Relaxed structures from a DFT study of Ni substituting for Co at the Σ11 (113)[1-10] symmetric tilt grain boundary in fluorite CoSi2

They can include metastable forms and reference structures, such as a clean host or a free molecule. Learned potentials proposed many of the starting structures, and made any amorphous part.

A periodic cell (Co59NiSi120), relaxed in r2SCAN with the first 26 atoms held:
180
Lattice="9.3966 6.233 0 -5.638 6.233 0 0 0 24.167" pbc="T T T"
Si -1.751 3.025 0.036
Si 1.753 2.995 0.038
Si 3.632 9.229 0.038
Si 0.128 9.258 0.036
Si -3.774 4.719 1.103
Si 3.744 4.719 1.103
Si 0.012 4.784 1.135
Si 1.891 11.017 1.135
Si -1.89 6.442 1.382
Si 5.627 6.442 1.382
Si 0.009 0.153 1.489
Si 1.889 6.386 1.489
Si 1.903 6.186 22.574
Si 3.783 12.419 22.574
Si -1.891 6.326 22.694
Si 5.626 6.326 22.694
Co -0.003 2.228 22.853
Co 1.876 8.461 22.853
Si -3.765 4.527 23.04
Si 3.752 4.527 23.04
Si -0.001 4.692 23.037
Si 1.878 10.925 23.037
Co -3.831 6.83 24.094
Co 3.687 6.83 24.094
Co 0.06 6.886 24.142
Co 7.578 6.886 24.142
Co -1.873 4.109 2.031
Co 5.644 4.109 2.032
Co 1.87 4.045 2.054
Co 3.749 10.278 2.055
Si 1.882 1.766 2.289
Si -0.001 8.032 2.286
Si 3.761 7.999 2.289
Si 7.516 8.032 2.286
Si -0.012 3.491 3.29
Si 3.768 3.49 3.276
Si 1.867 9.724 3.291
Si 5.647 9.722 3.275
Co -0.004 1.213 3.482
Co -1.875 7.441 3.452
Co 1.876 7.446 3.483
Co 5.642 7.441 3.452
Si 1.877 5.191 4.049
Si 3.756 11.424 4.049
Si -1.878 5.198 4.055
Si 5.639 5.198 4.055
Si -3.753 6.878 4.721
Si -0.006 6.89 4.745
Si 3.764 6.879 4.723
Si 7.511 6.89 4.745
Co -3.758 4.627 5.252
Co -0.003 4.634 5.262
Co 3.759 4.628 5.253
Co 1.876 10.867 5.263
Si -1.874 8.553 5.547
Si 5.643 8.553 5.548
Si -0.006 2.327 5.554
Si 1.874 8.56 5.555
Si -1.883 4.059 6.443
Si 1.879 4.053 6.43
Si 5.634 4.06 6.444
Si 3.758 10.286 6.431
Co 1.879 1.742 6.724
Co 3.758 7.976 6.726
Co -0.002 7.995 6.766
Co 7.514 7.993 6.766
Si -3.767 5.732 7.249
Si 3.751 5.733 7.249
Si 0.007 5.738 7.253
Si 7.524 5.736 7.255
Si 0.004 1.187 7.949
Si -1.887 7.421 7.953
Si 1.883 7.422 7.951
Si 5.631 7.422 7.956
Co -1.883 5.184 8.508
Co 1.879 5.173 8.507
Co 5.635 5.184 8.511
Co 3.758 11.403 8.509
Si -1.887 2.893 8.74
Si 1.886 2.856 8.673
Si -0.005 9.126 8.741
Si 3.765 9.087 8.677
Si -3.681 4.594 9.699
Si -0.071 4.614 9.675
Si 3.836 4.594 9.695
Si 1.808 10.847 9.682
Co 0.028 2.33 9.992
Co -1.904 8.511 10.009
Co 5.613 8.512 10.014
Co 1.908 8.563 10.001
Si -0.024 0.054 10.488
Si 1.855 6.287 10.491
Si -1.869 6.147 10.608
Si 5.65 6.147 10.612
Co 1.881 4.012 10.766
Co 3.761 10.243 10.772
Si 1.878 1.546 10.945
Si 3.759 7.779 10.955
Si 0.005 7.944 10.957
Si 7.524 7.944 10.956
Co 0.063 5.642 12.028
Co 7.593 5.646 12.019
Si 0.121 3.241 12.112
Si 3.631 3.212 12.11
Co -3.822 5.591 12.059
Co 3.703 5.583 12.072
Si 2.007 9.478 12.125
Si 5.513 9.453 12.12
Si 1.863 1.464 13.208
Si 3.754 7.697 13.219
Si 0.007 7.763 13.188
Si 7.539 7.761 13.187
Si -1.882 6.043 13.465
Si 5.661 6.04 13.464
Si 1.869 6.094 13.537
Si 3.751 12.327 13.578
Co 0.016 2.211 14.14
Co -1.893 8.378 14.116
Co 1.888 8.412 14.142
Co 5.637 8.368 14.116
Si 3.784 4.45 14.337
Si -0.024 4.486 14.338
Si -3.756 4.444 14.375
Si 1.877 10.701 14.38
Si 1.89 2.73 15.377
Si -1.887 2.755 15.362
Si -0.011 8.99 15.359
Si 3.775 8.989 15.373
Co -1.875 5.039 15.536
Co 5.627 5.037 15.536
Ni 1.885 5.037 15.564
Co 3.762 11.263 15.567
Si 0 1.049 16.133
Si -1.882 7.28 16.138
Si 1.883 7.311 16.148
Si 5.642 7.283 16.139
Si -3.751 5.586 16.829
Si -0.024 5.607 16.819
Si 3.787 5.597 16.843
Si 7.511 5.597 16.806
Co 1.882 1.608 17.347
Co 0.001 7.847 17.335
Co 3.761 7.842 17.346
Co 7.518 7.849 17.337
Si -1.888 3.92 17.633
Si 5.638 3.919 17.634
Si 3.764 10.149 17.64
Si 1.885 3.899 17.654
Si -0.001 2.184 18.519
Si -1.873 8.411 18.53
Si 1.881 8.428 18.521
Si 5.642 8.416 18.528
Co 0.005 4.499 18.802
Co 3.757 4.481 18.842
Co 1.88 10.735 18.811
Co -3.756 4.481 18.85
Si -3.766 6.737 19.339
Si 0.007 6.743 19.337
Si 3.753 6.74 19.343
Si 7.526 6.744 19.335
Si -1.869 5.052 20.039
Si 1.875 5.055 20.041
Si 5.643 5.053 20.04
Si 3.755 11.287 20.037
Co 0 1.07 20.594
Co -1.876 7.289 20.591
Co 1.879 7.302 20.592
Co 5.641 7.29 20.592
Si 3.764 3.348 20.823
Si -0.006 3.387 20.758
Si 1.872 9.621 20.761
Si 5.644 9.581 20.826
Si 1.952 1.623 21.766
Si -0.079 7.879 21.784
Si 3.831 7.858 21.766
Si 7.438 7.878 21.785
Co 1.85 3.908 22.08
Co -1.853 3.96 22.094
Co 5.662 3.96 22.094
Co 3.729 10.142 22.081

A periodic cell (Co59NiSi120), relaxed in r2SCAN with the first 26 atoms held:
180
Lattice="9.3966 6.233 0 -5.638 6.233 0 0 0 24.167" pbc="T T T"
Si -1.751 3.025 0.036
Si 1.753 2.995 0.038
Si 3.632 9.229 0.038
Si 0.128 9.258 0.036
Si -3.774 4.719 1.103
Si 3.744 4.719 1.103
Si 0.012 4.784 1.135
Si 1.891 11.017 1.135
Si -1.89 6.442 1.382
Si 5.627 6.442 1.382
Si 0.009 0.153 1.489
Si 1.889 6.386 1.489
Si 1.903 6.186 22.574
Si 3.783 12.419 22.574
Si -1.891 6.326 22.694
Si 5.626 6.326 22.694
Co -0.003 2.228 22.853
Co 1.876 8.461 22.853
Si -3.765 4.527 23.04
Si 3.752 4.527 23.04
Si -0.001 4.692 23.037
Si 1.878 10.925 23.037
Co -3.831 6.83 24.094
Co 3.687 6.83 24.094
Co 0.06 6.886 24.142
Co 7.578 6.886 24.142
Co -1.873 4.11 2.032
Co 5.644 4.11 2.031
Co 1.87 4.046 2.055
Co 3.748 10.28 2.056
Si 1.882 1.767 2.288
Si -0.001 8.032 2.284
Si 3.761 8.001 2.289
Si 7.516 8.033 2.286
Si -0.012 3.493 3.292
Si 3.768 3.492 3.277
Si 1.867 9.727 3.293
Si 5.647 9.727 3.275
Co -0.003 1.215 3.482
Co -1.874 7.444 3.451
Co 1.875 7.447 3.483
Co 5.642 7.444 3.453
Si 5.639 5.202 4.049
Si 3.753 11.426 4.05
Si -1.878 5.201 4.056
Si 1.879 5.192 4.05
Si -3.752 6.882 4.721
Si -0.007 6.892 4.746
Si 3.763 6.882 4.719
Si 7.512 6.894 4.74
Co -3.759 4.633 5.253
Co -0.002 4.637 5.265
Co 3.762 4.628 5.258
Co 1.872 10.87 5.269
Si -1.877 8.55 5.545
Si 5.643 8.562 5.542
Si -0.004 2.33 5.554
Si 1.875 8.559 5.552
Si 5.634 4.045 6.422
Si -1.883 4.064 6.442
Si 1.876 4.053 6.432
Si 3.762 10.288 6.43
Co 1.88 1.745 6.727
Co 3.759 7.981 6.726
Co -0.003 7.996 6.77
Co 7.515 7.998 6.765
Si 3.731 5.747 7.232
Si 7.545 5.752 7.239
Si -3.769 5.734 7.253
Si 0.009 5.737 7.258
Si 5.631 7.454 7.938
Si 0.008 1.197 7.953
Si -1.891 7.42 7.959
Si 1.883 7.428 7.954
Co -1.883 5.185 8.51
Co 1.894 5.179 8.513
Ni 5.633 5.2 8.498
Co 3.745 11.412 8.511
Si -1.881 2.898 8.743
Si 1.888 2.861 8.676
Si -0.009 9.113 8.742
Si 3.76 9.096 8.677
Si -3.682 4.592 9.693
Si -0.068 4.62 9.675
Si 3.826 4.608 9.724
Si 1.818 10.863 9.706
Co 0.032 2.335 9.997
Co -1.898 8.533 10.012
Co 5.613 8.493 10.006
Co 1.897 8.582 9.997
Si -0.016 0.058 10.495
Si 1.85 6.295 10.494
Si -1.867 6.152 10.608
Si 5.648 6.148 10.65
Co 1.872 4.012 10.777
Co 3.775 10.239 10.772
Si 1.885 1.554 10.953
Si 3.75 7.792 10.952
Si 0.003 7.947 10.966
Si 7.529 7.953 10.957
Co 0.069 5.65 12.013
Co 3.697 5.593 12.047
Co 7.591 5.644 12.005
Si 0.119 3.25 12.124
Si 3.626 3.218 12.127
Co -3.812 5.593 12.054
Si 2.006 9.48 12.127
Si 5.521 9.45 12.117
Si 1.868 1.461 13.218
Si 3.746 7.695 13.217
Si 0.014 7.754 13.194
Si 7.533 7.756 13.187
Si -1.869 6.034 13.469
Si 5.648 6.038 13.475
Si 1.87 6.091 13.573
Si 3.751 12.324 13.571
Co 0.01 2.196 14.138
Co -1.887 8.368 14.119
Co 1.889 8.429 14.14
Co 5.632 8.366 14.114
Si -3.757 4.443 14.37
Si 3.76 4.443 14.375
Si -0.003 4.475 14.375
Si 1.877 10.707 14.377
Si -1.889 2.752 15.361
Si 1.89 2.751 15.377
Si -0.009 8.986 15.363
Si 3.772 8.984 15.376
Co -1.884 5.033 15.538
Co 5.633 5.034 15.538
Co 1.883 5.029 15.565
Co 3.762 11.263 15.565
Si 0.002 1.051 16.134
Si -1.881 7.276 16.142
Si 1.881 7.283 16.135
Si 5.637 7.277 16.14
Si -3.753 5.584 16.83
Si -0.005 5.596 16.807
Si 3.765 5.585 16.832
Si 7.513 5.597 16.808
Co 1.881 1.607 17.348
Co -0.001 7.847 17.338
Co 3.761 7.841 17.347
Co 7.517 7.847 17.337
Si -1.885 3.921 17.633
Si 1.884 3.914 17.639
Si 5.633 3.921 17.633
Si 3.764 10.148 17.639
Si 0 2.188 18.516
Si -1.876 8.414 18.528
Si 1.879 8.421 18.516
Si 5.641 8.414 18.528
Co 0 4.498 18.81
Co 1.879 10.732 18.81
Co -3.757 4.48 18.851
Co 3.76 4.48 18.851
Si -3.766 6.737 19.34
Si 0.007 6.741 19.334
Si 3.751 6.737 19.339
Si 7.525 6.742 19.334
Si -1.872 5.052 20.04
Si 1.875 5.052 20.037
Si 5.645 5.052 20.041
Si 3.754 11.285 20.036
Co 0 1.068 20.593
Co -1.876 7.289 20.592
Co 1.879 7.301 20.593
Co 5.641 7.289 20.591
Si 3.764 3.346 20.826
Si -0.007 3.385 20.76
Si 1.872 9.619 20.76
Si 5.644 9.58 20.826
Si 1.951 1.623 21.765
Si -0.079 7.878 21.784
Si 3.831 7.857 21.765
Si 7.438 7.878 21.784
Co 1.85 3.908 22.081
Co -1.854 3.959 22.096
Co 5.663 3.959 22.096
Co 3.729 10.141 22.081

A slab (Co59NiSi120, net moment 1.2 μB), relaxed in r2SCAN with the first 26 atoms held:
180
Lattice="9.3966 6.233 0 -5.638 6.233 0 0 0 36.9" pbc="T T F"
Si 1.898 6.158 16.86
Si 3.777 12.391 16.86
Si -1.894 6.297 16.988
Si 5.623 6.297 16.988
Co -0.006 2.196 17.152
Co 1.874 8.429 17.152
Si -3.769 4.502 17.34
Si 3.748 4.502 17.34
Si -0.004 4.662 17.339
Si 1.875 10.895 17.339
Co -3.834 6.801 18.39
Co 3.683 6.801 18.39
Co 0.057 6.857 18.439
Co 7.574 6.857 18.439
Si -1.757 2.994 18.504
Si 1.75 2.966 18.503
Si 0.123 9.226 18.504
Si 3.63 9.199 18.503
Si -3.775 4.689 19.567
Si 3.742 4.689 19.567
Si 0.009 4.753 19.599
Si 1.889 10.986 19.599
Si -1.894 6.41 19.857
Si 5.624 6.41 19.857
Si 0.006 0.122 19.954
Si 1.886 6.355 19.954
Si -0.028 3.294 6.503
Si 1.815 9.543 6.471
Co 0.053 5.582 6.831
Ni 7.543 5.59 6.874
Si 0.102 7.894 7.212
Si 7.644 7.911 7.227
Si 1.746 1.734 7.262
Si 3.639 8.001 7.254
Si 5.622 6.107 7.975
Si -5.565 6.238 7.956
Si -1.764 6.156 7.971
Si 1.905 6.206 7.98
Co 5.61 8.357 8.237
Co -1.91 8.378 8.252
Co -0.006 2.24 8.63
Co 1.877 8.44 8.572
Si -3.784 4.371 8.707
Si 3.748 4.405 8.671
Si 0.031 4.475 8.772
Si 1.879 10.663 8.808
Si -1.968 2.718 9.588
Si 1.943 2.742 9.625
Si -0.072 8.956 9.59
Si 3.806 8.961 9.623
Co -1.926 5.004 9.893
Co 5.601 5.004 9.937
Co 3.785 11.234 9.931
Co 1.921 5.007 9.952
Si -1.891 7.279 10.335
Si 5.624 7.274 10.332
Si 1.871 7.244 10.449
Si -0.004 0.988 10.458
Si -0.016 5.57 11.116
Si 7.505 5.573 11.129
Si -3.755 5.57 11.167
Si 3.767 5.573 11.182
Co 1.901 1.59 11.614
Co -0.038 7.813 11.603
Co 3.78 7.829 11.616
Co 7.481 7.82 11.598
Si -1.896 3.877 11.95
Si 1.893 3.877 11.969
Si 5.621 3.866 11.964
Si 3.767 10.116 11.96
Si -0.012 2.159 12.793
Si -1.883 8.396 12.834
Si 1.867 8.393 12.794
Si 5.636 8.395 12.833
Co -0.008 4.465 13.108
Co 1.874 10.7 13.115
Co -3.76 4.453 13.171
Co 3.758 4.451 13.182
Si -3.766 6.714 13.62
Si 0 6.714 13.614
Si 3.751 6.715 13.619
Si 7.517 6.717 13.614
Si -1.876 5.023 14.344
Si 1.864 5.027 14.338
Si 5.642 5.025 14.348
Si 3.746 11.259 14.338
Co -0.006 1.048 14.874
Co -1.88 7.26 14.885
Co 1.873 7.281 14.875
Co 5.638 7.263 14.886
Si 3.762 3.313 15.139
Si -0.012 3.357 15.058
Si 5.642 9.55 15.133
Si 1.869 9.589 15.061
Si 1.946 1.594 16.058
Si -0.081 7.849 16.075
Si 3.825 7.828 16.056
Si 7.436 7.851 16.075
Co -1.856 3.93 16.398
Co 1.844 3.88 16.38
Co 5.661 3.928 16.4
Co 3.725 10.113 16.38
Co 1.869 4.016 20.518
Co -1.877 4.078 20.499
Co 5.641 4.078 20.499
Co 3.748 10.249 20.518
Si 1.879 1.738 20.761
Si -0.006 8 20.758
Si 3.758 7.971 20.759
Si 7.512 8 20.758
Si -0.013 3.453 21.746
Si 3.764 3.459 21.744
Si 1.866 9.686 21.745
Si 5.643 9.692 21.745
Co -0.004 1.18 21.95
Co -1.881 7.415 21.931
Co 1.876 7.413 21.95
Co 5.636 7.415 21.93
Si -1.888 5.171 22.521
Si 1.877 5.164 22.509
Si 5.63 5.171 22.521
Si 3.756 11.397 22.509
Si -3.757 6.849 23.204
Si 3.76 6.849 23.203
Si -0.006 6.861 23.221
Si 7.511 6.861 23.221
Co -3.765 4.593 23.724
Co -0.001 4.602 23.704
Co 3.752 4.593 23.724
Co 1.878 10.834 23.704
Si -0.01 2.302 24.013
Si -1.891 8.521 24.03
Si 1.87 8.535 24.013
Si 5.626 8.521 24.03
Si -1.874 4.028 24.89
Si 1.869 4.009 24.887
Si 5.643 4.028 24.89
Si 3.748 10.242 24.887
Co 1.844 1.705 25.225
Co 3.723 7.938 25.225
Co 0.012 7.976 25.238
Co 7.529 7.976 25.238
Si -3.77 5.705 25.711
Si 0.033 5.729 25.675
Si 3.747 5.705 25.711
Si 7.55 5.729 25.675
Si -1.886 7.408 26.418
Si 5.631 7.408 26.418
Si -0.024 1.167 26.505
Si 1.855 7.4 26.505
Co 1.842 5.126 26.947
Co -1.815 5.177 26.904
Co 5.702 5.177 26.904
Co 3.721 11.359 26.946
Si 1.808 2.824 27.176
Si -1.876 2.875 27.232
Si 0.004 9.108 27.232
Si 3.688 9.057 27.176
Si -3.681 4.613 28.012
Si 3.836 4.613 28.012
Si -0.068 4.551 28.167
Si 1.812 10.784 28.167
Co -1.944 8.599 28.338
Co 5.573 8.599 28.337
Co -0.043 2.299 28.575
Co 1.837 8.532 28.575
Si 0.01 0.061 28.933
Si -1.862 6.331 28.938
Si 1.89 6.294 28.933
Si 5.655 6.331 28.938
Co 1.913 3.968 29.23
Co 3.792 10.201 29.23
Si -0.124 8.047 29.57
Si 7.393 8.047 29.569
Si 1.911 1.695 29.65
Si 3.79 7.928 29.65
Co -3.761 5.688 29.964
Co 3.756 5.688 29.964
Si 3.923 3.506 30.415
Si 5.802 9.738 30.415

A slab (Co59NiSi120, net moment 1.2 μB), relaxed in r2SCAN with the first 26 atoms held:
180
Lattice="9.3966 6.233 0 -5.638 6.233 0 0 0 36.9" pbc="T T F"
Si 1.898 6.158 16.86
Si 3.777 12.391 16.86
Si -1.894 6.297 16.988
Si 5.623 6.297 16.988
Co -0.006 2.196 17.152
Co 1.874 8.429 17.152
Si -3.769 4.502 17.34
Si 3.748 4.502 17.34
Si -0.004 4.662 17.339
Si 1.875 10.895 17.339
Co -3.834 6.801 18.39
Co 3.683 6.801 18.39
Co 0.057 6.857 18.439
Co 7.574 6.857 18.439
Si -1.757 2.994 18.504
Si 1.75 2.966 18.503
Si 0.123 9.226 18.504
Si 3.63 9.199 18.503
Si -3.775 4.689 19.567
Si 3.742 4.689 19.567
Si 0.009 4.753 19.599
Si 1.889 10.986 19.599
Si -1.894 6.41 19.857
Si 5.624 6.41 19.857
Si 0.006 0.122 19.954
Si 1.886 6.355 19.954
Si -0.045 3.308 6.503
Si 1.834 9.541 6.502
Co 0.043 5.592 6.836
Co 7.561 5.592 6.836
Si 0.108 7.9 7.226
Si 7.625 7.9 7.226
Si 1.733 1.738 7.258
Si 3.613 7.971 7.258
Si -1.783 6.137 7.972
Si 5.734 6.137 7.972
Si -5.604 6.227 7.971
Si 1.914 6.227 7.971
Co -1.922 8.365 8.243
Co 5.595 8.365 8.242
Co -0.018 2.237 8.615
Co 1.861 8.47 8.614
Si -3.781 4.382 8.699
Si 3.736 4.382 8.698
Si 0.026 4.478 8.771
Si 1.905 10.71 8.771
Si -1.976 2.722 9.588
Si 1.93 2.734 9.623
Si -0.096 8.956 9.588
Si 3.81 8.967 9.623
Co -1.923 5.003 9.905
Co 1.917 5.003 9.946
Co 5.594 5.003 9.905
Co 3.797 11.236 9.946
Si -1.897 7.275 10.334
Si 5.621 7.275 10.334
Si -0.006 0.995 10.457
Si 1.873 7.229 10.457
Si -0.017 5.571 11.12
Si 7.501 5.571 11.12
Si -3.75 5.572 11.176
Si 3.768 5.572 11.176
Co 1.9 1.593 11.616
Co -0.039 7.818 11.598
Co 3.779 7.826 11.616
Co 7.478 7.818 11.598
Si -1.896 3.873 11.955
Si 1.89 3.88 11.966
Si 5.622 3.873 11.955
Si 3.769 10.113 11.966
Si -0.014 2.16 12.794
Si -1.883 8.397 12.834
Si 1.866 8.393 12.794
Si 5.634 8.397 12.834
Co -0.008 4.466 13.11
Co 1.871 10.7 13.11
Co -3.758 4.452 13.177
Co 3.759 4.452 13.177
Si -3.767 6.714 13.621
Si 0 6.715 13.613
Si 3.75 6.714 13.621
Si 7.517 6.715 13.613
Si -1.875 5.024 14.346
Si 1.865 5.026 14.338
Si 5.642 5.024 14.346
Si 3.744 11.259 14.338
Co -0.007 1.048 14.874
Co -1.88 7.261 14.885
Co 1.873 7.281 14.874
Co 5.637 7.261 14.885
Si 3.762 3.315 15.136
Si -0.011 3.357 15.059
Si 5.642 9.548 15.136
Si 1.869 9.59 15.059
Si 1.945 1.595 16.057
Si 3.825 7.828 16.057
Si -0.081 7.85 16.075
Si 7.436 7.85 16.075
Co -1.856 3.929 16.399
Co 1.845 3.88 16.38
Co 5.661 3.929 16.399
Co 3.724 10.113 16.38
Co 1.869 4.016 20.518
Co -1.876 4.079 20.499
Co 5.641 4.079 20.499
Co 3.748 10.249 20.518
Si 1.878 1.738 20.759
Si -0.006 8 20.758
Si 3.758 7.971 20.759
Si 7.512 8 20.757
Si -0.013 3.453 21.747
Si 3.764 3.459 21.744
Si 1.866 9.687 21.746
Si 5.644 9.692 21.744
Co -0.004 1.18 21.95
Co -1.882 7.414 21.93
Co 1.876 7.413 21.949
Co 5.636 7.415 21.93
Si -1.886 5.171 22.522
Si 1.877 5.164 22.51
Si 5.629 5.171 22.521
Si 3.756 11.396 22.51
Si -3.758 6.848 23.205
Si 3.76 6.848 23.201
Si -0.007 6.861 23.22
Si 7.511 6.861 23.221
Co -3.764 4.593 23.724
Co 0.001 4.601 23.706
Co 3.752 4.593 23.725
Co 1.877 10.835 23.706
Si -0.009 2.3 24.014
Si -1.892 8.521 24.029
Si 1.868 8.535 24.012
Si 5.627 8.52 24.029
Si -1.874 4.022 24.888
Si 1.869 4.009 24.892
Si 5.643 4.029 24.893
Si 3.747 10.244 24.885
Co 1.844 1.705 25.226
Co 3.722 7.939 25.222
Co 0.011 7.976 25.236
Co 7.53 7.972 25.239
Si -3.769 5.704 25.712
Si 0.035 5.727 25.677
Si 3.745 5.71 25.706
Si 7.544 5.723 25.682
Si -1.886 7.401 26.415
Si 5.631 7.41 26.413
Si -0.024 1.165 26.506
Si 1.857 7.398 26.499
Co -1.813 5.168 26.9
Co 5.689 5.184 26.913
Co 3.723 11.357 26.946
Co 1.845 5.129 26.956
Si 1.809 2.819 27.183
Si -1.879 2.871 27.234
Si 0.005 9.106 27.229
Si 3.689 9.057 27.173
Si -3.68 4.606 28.011
Si 3.831 4.56 27.98
Si -0.066 4.545 28.167
Si 1.814 10.78 28.155
Co -1.941 8.578 28.342
Co 5.567 8.594 28.337
Co -0.042 2.297 28.579
Co 1.84 8.529 28.562
Si 0.02 0.06 28.934
Si -1.864 6.315 28.934
Si 1.844 6.3 28.947
Si 5.689 6.338 28.934
Co 1.93 3.982 29.238
Co 3.79 10.203 29.231
Si 1.915 1.69 29.65
Si 3.775 7.93 29.631
Si -0.117 8.041 29.564
Si 7.392 8.053 29.582
Co -3.756 5.68 29.967
Ni 3.778 5.671 29.966
Si 3.918 3.469 30.435
Si 5.793 9.731 30.419

A slab (Co59NiSi120, net moment 1.2 μB), relaxed in r2SCAN with the first 26 atoms held:
180
Lattice="9.3966 6.233 0 -5.638 6.233 0 0 0 36.9" pbc="T T F"
Si 1.898 6.158 16.86
Si 3.777 12.391 16.86
Si -1.894 6.297 16.988
Si 5.623 6.297 16.988
Co -0.006 2.196 17.152
Co 1.874 8.429 17.152
Si -3.769 4.502 17.34
Si 3.748 4.502 17.34
Si -0.004 4.662 17.339
Si 1.875 10.895 17.339
Co -3.834 6.801 18.39
Co 3.683 6.801 18.39
Co 0.057 6.857 18.439
Co 7.574 6.857 18.439
Si -1.757 2.994 18.504
Si 1.75 2.966 18.503
Si 0.123 9.226 18.504
Si 3.63 9.199 18.503
Si -3.775 4.689 19.567
Si 3.742 4.689 19.567
Si 0.009 4.753 19.599
Si 1.889 10.986 19.599
Si -1.894 6.41 19.857
Si 5.624 6.41 19.857
Si 0.006 0.122 19.954
Si 1.886 6.355 19.954
Si -0.062 3.307 6.504
Si 1.83 9.525 6.485
Co 0.045 5.589 6.841
Co 7.575 5.582 6.837
Si 0.09 7.905 7.19
Si 3.6 7.944 7.232
Si 7.616 7.895 7.228
Si 1.725 1.747 7.262
Si 1.935 6.209 7.932
Si -1.785 6.129 7.971
Si 5.745 6.14 7.968
Si -5.596 6.235 7.972
Co -1.924 8.359 8.244
Co 5.572 8.36 8.248
Co -0.028 2.239 8.623
Ni 1.844 8.469 8.624
Si -3.778 4.385 8.695
Si 3.744 4.373 8.702
Si 0.031 4.477 8.774
Si 1.919 10.728 8.771
Si -1.99 2.719 9.585
Si 1.927 2.74 9.623
Si -0.122 8.95 9.6
Si 3.815 8.974 9.628
Co -1.919 4.999 9.909
Co 1.929 5.017 9.934
Co 5.608 4.993 9.901
Co 3.798 11.237 9.947
Si -1.905 7.269 10.338
Si 5.62 7.266 10.338
Si -0.004 0.993 10.461
Si 1.87 7.224 10.474
Si -0.014 5.566 11.118
Si 7.504 5.571 11.126
Si -3.749 5.572 11.176
Si 3.779 5.569 11.173
Co 1.898 1.596 11.617
Co -0.042 7.815 11.6
Co 3.774 7.827 11.611
Co 7.478 7.817 11.598
Si -1.895 3.871 11.957
Si 1.891 3.885 11.96
Si 5.623 3.871 11.959
Si 3.769 10.113 11.968
Si -0.015 2.161 12.794
Si -1.884 8.396 12.836
Si 1.864 8.393 12.796
Si 5.631 8.395 12.832
Co -0.006 4.467 13.11
Co 1.872 10.699 13.113
Co -3.759 4.452 13.177
Co 3.76 4.453 13.174
Si -3.767 6.715 13.62
Si -0.001 6.716 13.615
Si 3.751 6.715 13.618
Si 7.517 6.715 13.614
Si -1.875 5.024 14.345
Si 1.866 5.027 14.336
Si 5.641 5.025 14.347
Si 3.745 11.259 14.34
Co -0.007 1.048 14.874
Co -1.881 7.261 14.886
Co 1.873 7.281 14.874
Co 5.637 7.261 14.884
Si 3.762 3.315 15.135
Si -0.011 3.358 15.059
Si 5.641 9.548 15.136
Si 1.869 9.59 15.061
Si 1.945 1.595 16.057
Si 3.825 7.828 16.056
Si -0.081 7.85 16.075
Si 7.435 7.85 16.076
Co -1.856 3.929 16.399
Co 1.845 3.88 16.38
Co 5.661 3.929 16.399
Co 3.725 10.113 16.381
Co 1.869 4.016 20.518
Co -1.877 4.079 20.499
Co 5.641 4.079 20.499
Co 3.748 10.249 20.518
Si 1.879 1.738 20.759
Si -0.006 8 20.758
Si 3.758 7.971 20.759
Si 7.512 8 20.758
Si -0.013 3.453 21.746
Si 3.764 3.459 21.745
Si 1.866 9.687 21.746
Si 5.643 9.692 21.745
Co -0.004 1.18 21.95
Co -1.881 7.415 21.93
Co 1.876 7.413 21.95
Co 5.636 7.415 21.93
Si -1.888 5.171 22.52
Si 1.877 5.164 22.509
Si 5.63 5.171 22.52
Si 3.756 11.397 22.509
Si -3.757 6.849 23.203
Si 3.76 6.849 23.203
Si -0.007 6.862 23.221
Si 7.511 6.861 23.221
Co -3.765 4.593 23.724
Co -0.001 4.602 23.704
Co 3.752 4.593 23.724
Co 1.878 10.835 23.704
Si -0.01 2.302 24.013
Si -1.891 8.521 24.03
Si 1.869 8.535 24.013
Si 5.626 8.521 24.03
Si -1.874 4.028 24.89
Si 1.869 4.01 24.887
Si 5.643 4.028 24.89
Si 3.748 10.243 24.887
Co 1.843 1.705 25.225
Co 3.723 7.938 25.225
Co 0.012 7.976 25.238
Co 7.529 7.976 25.238
Si -3.77 5.705 25.711
Si 0.033 5.729 25.675
Si 3.747 5.705 25.711
Si 7.55 5.728 25.675
Si -1.886 7.408 26.418
Si 5.631 7.408 26.418
Si -0.024 1.167 26.505
Si 1.855 7.4 26.505
Co 1.841 5.126 26.947
Co -1.815 5.177 26.903
Co 5.702 5.177 26.904
Co 3.721 11.359 26.946
Si 1.808 2.824 27.176
Si -1.876 2.876 27.232
Si 0.003 9.109 27.232
Si 3.688 9.058 27.176
Si -3.681 4.613 28.012
Si 3.836 4.613 28.012
Si -0.068 4.551 28.167
Si 1.812 10.784 28.166
Co -1.944 8.599 28.338
Co 5.573 8.6 28.338
Co -0.043 2.3 28.576
Co 1.837 8.532 28.575
Si 0.011 0.061 28.933
Si -1.862 6.331 28.937
Si 1.89 6.294 28.933
Si 5.655 6.332 28.938
Co 1.912 3.968 29.229
Co 3.792 10.201 29.23
Si -0.124 8.047 29.569
Si 7.393 8.048 29.57
Si 1.911 1.695 29.65
Si 3.79 7.928 29.65
Co -3.761 5.688 29.964
Co 3.755 5.688 29.964
Si 3.923 3.505 30.415
Si 5.801 9.739 30.415
